Relaxed structures from a DFT study of these cases:
- MoCl5 adsorbed on a full inhibitor layer of diethyl disulfide (bound by Et2S2 → 2 C2H5S*; 2.6 per nm²) on bare Mo(110)
- the reaction MoCl5 → MoCl4* + Cl* at a full inhibitor layer of diethyl disulfide (bound by Et2S2 → 2 C2H5S*; 2.6 per nm²) on bare Mo(110)
- MoCl5 adsorbed on a full inhibitor layer of diethyl disulfide (bound by Et2S2 → 2 C2H5S*; 2.6 per nm²), less one molecule per cell, on bare Mo(110)
- the reaction MoCl5 → MoCl4* + Cl* at a full inhibitor layer of diethyl disulfide (bound by Et2S2 → 2 C2H5S*; 2.6 per nm²), less one molecule per cell, on bare Mo(110)

They can include metastable forms and reference structures, such as a clean host or a free molecule. Learned potentials proposed many of the starting structures, and made any amorphous part.

A slab (C12Cl5H30Mo89S6, net moment 1 μB), relaxed in r2SCAN+rVV10 with the first 44 atoms held:
142
Lattice="12.9631 0 0 -6.1003 11.8623 0 0 0 25" pbc="T T F"
Mo 6.482 0 6
Mo 9.15 0.539 6
Mo 11.819 1.078 6
Mo 1.525 1.618 6
Mo 4.194 2.157 6
Mo 6.863 2.696 6
Mo 9.532 3.235 6
Mo -0.762 3.774 6
Mo 1.906 4.314 6
Mo 4.575 4.853 6
Mo 7.244 5.392 6
Mo -3.05 5.931 6
Mo -0.381 6.47 6
Mo 2.288 7.01 6
Mo 4.957 7.549 6
Mo 7.625 8.088 6
Mo -2.669 8.627 6
Mo 0 9.166 6
Mo 2.669 9.706 6
Mo 5.338 10.245 6
Mo -4.957 10.784 6
Mo -2.288 11.323 6
Mo 0 0 8.223
Mo 2.669 0.539 8.223
Mo 5.338 1.078 8.223
Mo 8.007 1.618 8.223
Mo 10.676 2.157 8.223
Mo 0.381 2.696 8.223
Mo 3.05 3.235 8.223
Mo 5.719 3.774 8.223
Mo 8.388 4.314 8.223
Mo -1.906 4.853 8.223
Mo 0.763 5.392 8.223
Mo 3.431 5.931 8.223
Mo 6.1 6.47 8.223
Mo 8.769 7.01 8.223
Mo -1.525 7.549 8.223
Mo 1.144 8.088 8.223
Mo 3.813 8.627 8.223
Mo 6.482 9.166 8.223
Mo -3.813 9.706 8.223
Mo -1.144 10.245 8.223
Mo 1.525 10.784 8.223
Mo 4.194 11.323 8.223
Mo 6.479 0.001 10.441
Mo 11.822 1.104 10.428
Mo 9.509 3.256 10.389
Mo -0.772 3.767 10.424
Mo 4.592 4.835 10.423
Mo 2.295 7.001 10.43
Mo 4.947 7.55 10.447
Mo 7.609 8.086 10.443
Mo -2.642 8.627 10.448
Mo -0.002 9.191 10.419
Mo 2.706 9.684 10.449
Mo -4.924 10.769 10.442
Mo 9.146 0.518 10.465
Mo 1.508 1.602 10.512
Mo 4.176 2.152 10.46
Mo 6.851 2.676 10.467
Mo 1.874 4.302 10.488
Mo 7.235 5.395 10.461
Mo -3.057 5.941 10.468
Mo -0.375 6.455 10.47
Mo 5.344 10.257 10.503
Mo -2.265 11.331 10.464
Mo 10.617 2.218 12.486
Mo 1.091 8.055 12.546
Mo 2.655 0.58 12.649
Mo 3.107 3.308 12.613
Mo 5.674 3.769 12.639
Mo 8.362 4.29 12.589
Mo -1.923 4.866 12.639
Mo 0.733 5.342 12.636
Mo 3.423 5.912 12.586
Mo 6.139 6.466 12.64
Mo 8.811 7.016 12.622
Mo -1.473 7.586 12.612
Mo 6.429 9.042 12.643
Mo -3.794 9.743 12.572
Mo 1.54 10.747 12.618
Mo 5.336 1.092 12.716
Mo 7.979 1.604 12.668
Mo 3.799 8.602 12.684
Mo -1.095 10.262 12.725
Mo 4.226 11.359 12.654
Mo 6.897 11.728 12.713
Mo 0.353 2.662 12.795
S 11.774 1.231 14.281
S 6.886 4.957 14.423
S -2.595 6.393 14.428
S 2.387 7.155 14.362
S 7.633 10.153 14.401
S 2.058 2.17 14.45
Cl 3.084 10.442 14.689
Mo 0.71 11.663 14.875
Cl 5.098 1.418 15.145
Cl 8.327 1.706 15.121
Cl -1.114 9.998 15.162
H -0.087 7.342 15.812
H 3.388 4.34 15.991
H 4.579 8.461 15.977
C 11.612 1.316 16.119
H 10.585 3.206 16.061
H 1.653 4.617 16.059
H -0.324 5.619 16.138
H 6.937 7.919 16.117
H 6.408 3.396 16.171
C 6.572 4.471 16.191
H 4.657 6.717 16.162
C -2.125 6.798 16.179
C 2.654 7.513 16.172
C 7.231 10.051 16.202
C 2.218 2.554 16.259
H -0.634 3.348 16.251
H -2.439 7.831 16.324
H 6.179 10.335 16.279
H 10.736 0.711 16.361
C -0.646 6.626 16.414
H 2.111 8.44 16.368
H 12.509 0.846 16.523
C 11.456 2.76 16.541
C 2.466 4.025 16.485
H 5.648 4.972 16.478
C 4.125 7.612 16.49
H 3.032 1.925 16.617
H 8.55 8.407 16.639
H 1.284 2.219 16.712
H 8.653 4.362 16.715
H 2.168 6.696 16.703
C 7.491 8.65 16.71
H -5.11 10.797 16.7
H -2.731 6.139 16.802
C 7.743 4.85 17.068
H 7.907 5.929 17.075
Cl 1.132 11.234 17.236
H -0.41 6.798 17.468
H 11.33 2.818 17.626
H 2.537 4.241 17.555
H 4.268 7.736 17.567
H 7.184 8.565 17.755
H 7.559 4.521 18.094

A slab (C12H30Mo88S6), relaxed in r2SCAN+rVV10 with the first 44 atoms held:
136
Lattice="12.9631 0 0 -6.1003 11.8623 0 0 0 25" pbc="T T F"
Mo 6.482 0 6
Mo 9.15 0.539 6
Mo 11.819 1.078 6
Mo 1.525 1.618 6
Mo 4.194 2.157 6
Mo 6.863 2.696 6
Mo 9.532 3.235 6
Mo -0.762 3.774 6
Mo 1.906 4.314 6
Mo 4.575 4.853 6
Mo 7.244 5.392 6
Mo -3.05 5.931 6
Mo -0.381 6.47 6
Mo 2.288 7.01 6
Mo 4.957 7.549 6
Mo 7.625 8.088 6
Mo -2.669 8.627 6
Mo 0 9.166 6
Mo 2.669 9.706 6
Mo 5.338 10.245 6
Mo -4.957 10.784 6
Mo -2.288 11.323 6
Mo 0 0 8.223
Mo 2.669 0.539 8.223
Mo 5.338 1.078 8.223
Mo 8.007 1.618 8.223
Mo 10.676 2.157 8.223
Mo 0.381 2.696 8.223
Mo 3.05 3.235 8.223
Mo 5.719 3.774 8.223
Mo 8.388 4.314 8.223
Mo -1.906 4.853 8.223
Mo 0.763 5.392 8.223
Mo 3.431 5.931 8.223
Mo 6.1 6.47 8.223
Mo 8.769 7.01 8.223
Mo -1.525 7.549 8.223
Mo 1.144 8.088 8.223
Mo 3.813 8.627 8.223
Mo 6.482 9.166 8.223
Mo -3.813 9.706 8.223
Mo -1.144 10.245 8.223
Mo 1.525 10.784 8.223
Mo 4.194 11.323 8.223
Mo 6.481 0.004 10.442
Mo 9.547 3.258 10.414
Mo -0.761 3.765 10.421
Mo 4.588 4.839 10.431
Mo 2.293 7.01 10.443
Mo 4.946 7.56 10.446
Mo -2.66 8.616 10.432
Mo -0.02 9.181 10.419
Mo -2.286 11.306 10.433
Mo 9.148 0.542 10.466
Mo 11.816 1.091 10.465
Mo 1.511 1.603 10.488
Mo 4.192 2.144 10.453
Mo 6.88 2.693 10.46
Mo 1.903 4.314 10.461
Mo 7.243 5.402 10.466
Mo 9.911 5.93 10.47
Mo -0.371 6.466 10.478
Mo 7.611 8.093 10.452
Mo 2.662 9.703 10.463
Mo 5.352 10.269 10.505
Mo -4.937 10.779 10.463
Mo 5.359 1.083 12.593
Mo 7.994 1.601 12.569
Mo 10.72 2.195 12.593
Mo 0.426 2.754 12.647
Mo 3.095 3.274 12.649
Mo 5.69 3.723 12.63
Mo 8.377 4.264 12.635
Mo 0.739 5.379 12.599
Mo 3.421 5.904 12.586
Mo 8.798 7.027 12.598
Mo -1.484 7.601 12.629
Mo 1.104 8.117 12.622
Mo 6.406 9.067 12.649
Mo -3.794 9.762 12.6
Mo -1.16 10.26 12.576
Mo 1.499 10.78 12.605
Mo 2.716 0.594 12.652
Mo -1.922 4.852 12.65
Mo 6.155 6.458 12.652
Mo 3.819 8.635 12.688
Mo 4.059 11.237 12.673
Mo 12.937 0.004 12.805
S 11.208 0.703 14.378
S 6.845 4.862 14.442
S -2.615 6.374 14.417
S 2.547 7.297 14.377
S 7.624 10.198 14.377
S 1.991 2.062 14.47
H 3.118 4.54 15.726
H 0.055 6.243 15.747
H 4.794 8.513 15.865
H 10.248 2.92 16.021
H 6.537 3.102 16.018
H 3.708 2.136 16.116
C 6.478 4.186 16.135
C 11.133 0.964 16.204
H 9.075 1.617 16.201
C 2.672 2.479 16.155
H -0.897 4.841 16.236
C -2.007 6.691 16.152
H 4.812 6.794 16.229
C 2.838 7.671 16.176
H -1.851 7.768 16.22
H 7.32 7.953 16.188
C 7.45 10.102 16.206
H 2.328 8.621 16.344
H 1.516 4.284 16.414
H 5.447 4.462 16.362
C -0.742 5.908 16.415
H 6.396 10.296 16.41
H 12.129 1.31 16.489
C 10.053 1.974 16.531
C 2.556 3.955 16.459
C 4.319 7.738 16.473
H -4.018 8.576 16.463
H -4.908 10.914 16.614
H 2.33 6.883 16.736
C 7.891 8.738 16.689
H 4.84 11.852 16.653
H -2.825 6.398 16.814
H 2.117 1.864 16.867
H 8.489 4.471 16.851
C 7.469 4.718 17.149
H 7.394 5.803 17.24
H -0.414 6.047 17.45
H 2.944 4.168 17.461
H 4.488 7.958 17.531
H 10.015 2.149 17.61
H 7.747 8.65 17.769
H 7.284 4.278 18.133

A slab (C12H30Mo88S6), relaxed in r2SCAN+rVV10 with the first 44 atoms held:
136
Lattice="12.9631 0 0 -6.1003 11.8623 0 0 0 25" pbc="T T F"
Mo 6.482 0 6
Mo 9.15 0.539 6
Mo 11.819 1.078 6
Mo 1.525 1.618 6
Mo 4.194 2.157 6
Mo 6.863 2.696 6
Mo 9.532 3.235 6
Mo -0.762 3.774 6
Mo 1.906 4.314 6
Mo 4.575 4.853 6
Mo 7.244 5.392 6
Mo -3.05 5.931 6
Mo -0.381 6.47 6
Mo 2.288 7.01 6
Mo 4.957 7.549 6
Mo 7.625 8.088 6
Mo -2.669 8.627 6
Mo 0 9.166 6
Mo 2.669 9.706 6
Mo 5.338 10.245 6
Mo -4.957 10.784 6
Mo -2.288 11.323 6
Mo 0 0 8.223
Mo 2.669 0.539 8.223
Mo 5.338 1.078 8.223
Mo 8.007 1.618 8.223
Mo 10.676 2.157 8.223
Mo 0.381 2.696 8.223
Mo 3.05 3.235 8.223
Mo 5.719 3.774 8.223
Mo 8.388 4.314 8.223
Mo -1.906 4.853 8.223
Mo 0.763 5.392 8.223
Mo 3.431 5.931 8.223
Mo 6.1 6.47 8.223
Mo 8.769 7.01 8.223
Mo -1.525 7.549 8.223
Mo 1.144 8.088 8.223
Mo 3.813 8.627 8.223
Mo 6.482 9.166 8.223
Mo -3.813 9.706 8.223
Mo -1.144 10.245 8.223
Mo 1.525 10.784 8.223
Mo 4.194 11.323 8.223
Mo 6.857 2.704 10.438
Mo 9.544 3.226 10.447
Mo -0.778 3.768 10.411
Mo 4.578 4.847 10.447
Mo 4.945 7.56 10.445
Mo 7.613 8.095 10.443
Mo -2.666 8.618 10.444
Mo -0.017 9.176 10.424
Mo 5.343 10.24 10.442
Mo -2.285 11.297 10.433
Mo 6.489 0.017 10.464
Mo 9.152 0.541 10.463
Mo 11.817 1.087 10.457
Mo 1.518 1.615 10.461
Mo 4.194 2.147 10.461
Mo 1.9 4.311 10.469
Mo 7.246 5.402 10.469
Mo 9.908 5.928 10.47
Mo -0.372 6.468 10.479
Mo 2.292 7.01 10.454
Mo 2.658 9.707 10.473
Mo -4.947 10.787 10.481
Mo 2.714 0.569 12.624
Mo 5.362 1.085 12.598
Mo 7.995 1.603 12.637
Mo 10.72 2.194 12.64
Mo 0.37 2.659 12.642
Mo 5.678 3.731 12.641
Mo 8.362 4.28 12.617
Mo -1.94 4.842 12.645
Mo 0.734 5.346 12.571
Mo 3.399 5.922 12.617
Mo 6.156 6.478 12.632
Mo 8.802 7.036 12.618
Mo -1.469 7.597 12.638
Mo 3.85 8.677 12.648
Mo 6.441 9.117 12.635
Mo -1.159 10.244 12.58
Mo 1.473 10.734 12.6
Mo 4.162 11.303 12.63
Mo 6.851 11.823 12.64
Mo 3.098 3.292 12.666
Mo 1.118 8.105 12.653
Mo -3.807 9.734 12.657
S 9.551 0.937 14.411
S 1.924 2.034 14.388
S 6.834 4.929 14.417
S -2.624 6.397 14.422
S 2.643 7.431 14.402
S 7.537 10.302 14.452
H 10.845 3.328 15.718
H 6.292 7.83 15.676
H 4.356 4.026 15.758
H -0.185 7.572 15.761
H 3.025 10.069 15.8
H 1.36 9.533 16.024
C 10.084 1.357 16.145
H 1.936 4.43 16.119
H 11.072 0.901 16.241
C 2.028 2.277 16.219
H 9.144 3.304 16.164
C 6.418 4.465 16.166
H -0.293 5.859 16.163
C -2.186 6.896 16.161
H 7.969 7.916 16.195
C 2.833 7.958 16.179
C 6.952 9.825 16.153
H 5.942 10.238 16.215
H 6.734 3.424 16.26
H 0.368 3.639 16.29
H 4.639 5.681 16.273
H -2.59 7.905 16.269
C 10.115 2.851 16.377
C 4.943 4.646 16.44
C -0.695 6.846 16.4
H 3.89 7.817 16.412
C 6.973 8.328 16.372
C 2.387 9.39 16.371
H 3.086 2.198 16.471
C 1.413 3.603 16.606
H 1.494 1.427 16.651
H 9.382 0.843 16.805
H 7.046 5.095 16.802
H -2.739 6.212 16.81
H 2.238 7.251 16.762
H 7.603 10.357 16.851
H 10.38 3.067 17.417
H -0.47 7.072 17.447
H 6.674 8.091 17.398
H 2.436 9.661 17.43
H 4.706 4.373 17.472
H 1.455 3.747 17.689

A slab (C12H30Mo88S6), relaxed in r2SCAN+rVV10 with the first 44 atoms held:
136
Lattice="12.9631 0 0 -6.1003 11.8623 0 0 0 25" pbc="T T F"
Mo 6.482 0 6
Mo 9.15 0.539 6
Mo 11.819 1.078 6
Mo 1.525 1.618 6
Mo 4.194 2.157 6
Mo 6.863 2.696 6
Mo 9.532 3.235 6
Mo -0.762 3.774 6
Mo 1.906 4.314 6
Mo 4.575 4.853 6
Mo 7.244 5.392 6
Mo -3.05 5.931 6
Mo -0.381 6.47 6
Mo 2.288 7.01 6
Mo 4.957 7.549 6
Mo 7.625 8.088 6
Mo -2.669 8.627 6
Mo 0 9.166 6
Mo 2.669 9.706 6
Mo 5.338 10.245 6
Mo -4.957 10.784 6
Mo -2.288 11.323 6
Mo 0 0 8.223
Mo 2.669 0.539 8.223
Mo 5.338 1.078 8.223
Mo 8.007 1.618 8.223
Mo 10.676 2.157 8.223
Mo 0.381 2.696 8.223
Mo 3.05 3.235 8.223
Mo 5.719 3.774 8.223
Mo 8.388 4.314 8.223
Mo -1.906 4.853 8.223
Mo 0.763 5.392 8.223
Mo 3.431 5.931 8.223
Mo 6.1 6.47 8.223
Mo 8.769 7.01 8.223
Mo -1.525 7.549 8.223
Mo 1.144 8.088 8.223
Mo 3.813 8.627 8.223
Mo 6.482 9.166 8.223
Mo -3.813 9.706 8.223
Mo -1.144 10.245 8.223
Mo 1.525 10.784 8.223
Mo 4.194 11.323 8.223
Mo 6.487 0.004 10.443
Mo 9.554 3.247 10.429
Mo -0.779 3.79 10.404
Mo 4.586 4.832 10.44
Mo 2.291 7.005 10.444
Mo 4.939 7.558 10.439
Mo -2.671 8.616 10.438
Mo -0.019 9.182 10.412
Mo -2.275 11.302 10.42
Mo 9.158 0.542 10.471
Mo 11.826 1.084 10.491
Mo 1.51 1.603 10.453
Mo 4.197 2.153 10.451
Mo 6.882 2.69 10.464
Mo 1.912 4.317 10.461
Mo 7.243 5.4 10.466
Mo 9.904 5.932 10.47
Mo -0.372 6.469 10.48
Mo 7.605 8.098 10.453
Mo 2.658 9.698 10.456
Mo 5.356 10.272 10.512
Mo -4.951 10.789 10.489
Mo 0.403 2.787 12.55
Mo 2.754 0.564 12.564
Mo 5.374 1.077 12.609
Mo 7.995 1.593 12.568
Mo 10.731 2.185 12.637
Mo 5.68 3.706 12.643
Mo 8.377 4.261 12.639
Mo 0.751 5.396 12.628
Mo 3.429 5.88 12.581
Mo 8.787 7.026 12.602
Mo -1.497 7.603 12.628
Mo 1.099 8.123 12.608
Mo 6.395 9.07 12.63
Mo -3.809 9.765 12.624
Mo -1.156 10.25 12.56
Mo 1.509 10.77 12.609
Mo 4.085 11.226 12.642
Mo 3.077 3.235 12.678
Mo -1.922 4.854 12.651
Mo 6.15 6.446 12.656
Mo 3.817 8.616 12.686
Mo 0.073 0.084 13.063
S 1.655 1.792 14.335
S 11.098 0.64 14.435
S 6.838 4.881 14.428
S -2.665 6.412 14.426
S 2.491 7.242 14.362
S 7.611 10.039 14.438
H 4.154 9.232 15.825
H 4.611 3.506 15.867
H 0.536 3.934 15.94
H 2.268 4.217 15.922
H -0.108 6.45 15.9
H -1.989 8.143 15.938
C -2.155 7.077 16.098
H 4.867 7.646 16.096
H 7.779 8.435 16.146
C 10.702 0.637 16.241
C 1.711 2.148 16.161
H 10.001 2.674 16.249
C 6.506 4.455 16.205
H 4.493 5.228 16.212
C 2.705 7.674 16.164
C 7.669 9.521 16.205
H 9.719 0.168 16.311
H 7.053 3.525 16.369
C 1.48 3.624 16.391
C 4.056 8.309 16.406
H 1.877 8.352 16.383
H -3.212 10.042 16.387
H 2.688 1.802 16.504
C 5.027 4.313 16.476
H 0.93 1.528 16.605
C -0.929 6.366 16.617
H 6.694 9.75 16.64
H -1.267 2.504 16.694
H 2.566 6.744 16.719
H -3.022 6.938 16.748
H 5.342 11.85 16.713
C 10.71 2.047 16.793
H -1.133 5.306 16.777
H 6.967 5.251 16.794
C -4.146 10.183 16.935
H -4.309 11.256 17.038
H 1.453 3.85 17.461
H 4.845 4.092 17.532
H 4.179 8.544 17.468
H -0.607 6.804 17.566
H 10.436 2.041 17.852
H -4.031 9.756 17.934

A slab (C12Cl5H30Mo89S6, net moment 0.9 μB), relaxed in r2SCAN+rVV10 with the first 44 atoms held:
142
Lattice="12.9631 0 0 -6.1003 11.8623 0 0 0 25" pbc="T T F"
Mo 6.482 0 6
Mo 9.15 0.539 6
Mo 11.819 1.078 6
Mo 1.525 1.618 6
Mo 4.194 2.157 6
Mo 6.863 2.696 6
Mo 9.532 3.235 6
Mo -0.762 3.774 6
Mo 1.906 4.314 6
Mo 4.575 4.853 6
Mo 7.244 5.392 6
Mo -3.05 5.931 6
Mo -0.381 6.47 6
Mo 2.288 7.01 6
Mo 4.957 7.549 6
Mo 7.625 8.088 6
Mo -2.669 8.627 6
Mo 0 9.166 6
Mo 2.669 9.706 6
Mo 5.338 10.245 6
Mo -4.957 10.784 6
Mo -2.288 11.323 6
Mo 0 0 8.223
Mo 2.669 0.539 8.223
Mo 5.338 1.078 8.223
Mo 8.007 1.618 8.223
Mo 10.676 2.157 8.223
Mo 0.381 2.696 8.223
Mo 3.05 3.235 8.223
Mo 5.719 3.774 8.223
Mo 8.388 4.314 8.223
Mo -1.906 4.853 8.223
Mo 0.763 5.392 8.223
Mo 3.431 5.931 8.223
Mo 6.1 6.47 8.223
Mo 8.769 7.01 8.223
Mo -1.525 7.549 8.223
Mo 1.144 8.088 8.223
Mo 3.813 8.627 8.223
Mo 6.482 9.166 8.223
Mo -3.813 9.706 8.223
Mo -1.144 10.245 8.223
Mo 1.525 10.784 8.223
Mo 4.194 11.323 8.223
Mo 6.492 0.003 10.45
Mo 1.509 1.595 10.445
Mo 4.183 2.201 10.44
Mo 6.874 2.685 10.442
Mo 9.549 3.216 10.408
Mo -0.79 3.784 10.387
Mo 7.243 5.4 10.434
Mo 2.288 7.017 10.434
Mo 4.929 7.558 10.431
Mo -0.002 9.194 10.429
Mo 2.66 9.707 10.447
Mo -2.269 11.31 10.424
Mo 9.144 0.525 10.476
Mo 11.824 1.082 10.48
Mo 1.917 4.343 10.487
Mo 4.591 4.829 10.471
Mo 9.896 5.937 10.488
Mo -0.386 6.469 10.463
Mo 7.624 8.09 10.465
Mo -2.668 8.614 10.465
Mo 5.366 10.274 10.5
Mo -4.942 10.777 10.485
Mo 2.736 0.572 12.538
Mo 0.395 2.788 12.531
Mo 8.367 4.249 12.52
Mo 5.371 1.088 12.598
Mo 10.727 2.169 12.617
Mo 0.717 5.388 12.58
Mo 6.137 6.523 12.575
Mo -1.456 7.609 12.598
Mo 1.116 8.066 12.575
Mo 3.847 8.632 12.621
Mo 6.419 9.097 12.635
Mo -3.825 9.747 12.624
Mo 4.141 11.246 12.622
Mo 7.98 1.628 12.679
Mo 2.998 3.18 12.686
Mo 5.731 3.822 12.715
Mo -1.935 4.824 12.654
Mo 3.46 5.917 12.703
Mo -1.177 10.277 12.691
Mo 1.536 10.75 12.673
Mo 8.795 6.957 12.775
Mo 0.058 0.09 13.026
S 1.561 1.725 14.335
S 7.271 5.341 14.349
S -2.378 6.38 14.444
S 2.602 7.437 14.375
S 7.601 10.12 14.445
S 11.137 0.663 14.455
Cl 4.058 4.277 14.613
Mo 6.073 0.338 14.856
Cl 1.674 10.537 15.12
Cl 7.938 1.883 15.161
Cl -1.59 10.337 15.168
H 0.042 3.709 15.844
H 0.247 6.211 15.847
H 5.022 8.157 15.771
H 1.714 4.26 15.953
H -0.255 7.901 15.962
C 1.488 2.129 16.147
H 3.96 9.517 16.128
C 7.314 5.058 16.192
C -1.856 6.484 16.226
C 2.988 7.597 16.186
H 8.309 7.934 16.158
H 9.757 0.093 16.292
C 10.759 0.519 16.264
H 7.113 3.992 16.296
C 7.542 9.943 16.282
H 10.241 2.604 16.445
C 0.995 3.543 16.353
C -0.413 6.902 16.374
C 4.191 8.486 16.398
Cl 4.944 1.555 16.529
H 2.498 1.963 16.521
H 8.353 5.254 16.47
H 3.146 6.576 16.538
H 6.498 9.747 16.529
H 0.814 1.381 16.569
H -2.041 5.482 16.622
H 5.307 5.687 16.642
H 2.082 7.999 16.639
H -3.456 9.149 16.609
H -2.539 7.187 16.701
C -4.492 8.843 16.742
H -5.128 10.917 16.678
H 5.372 11.656 16.659
H 6.513 6.966 16.823
C 10.823 1.852 16.979
C 6.327 5.903 16.957
H -1.119 2.213 17.077
H 0.866 3.746 17.421
H -0.136 6.906 17.433
H 4.502 8.454 17.448
H 8.301 8.618 17.798
H 10.401 1.744 17.982
H 6.407 5.674 18.024
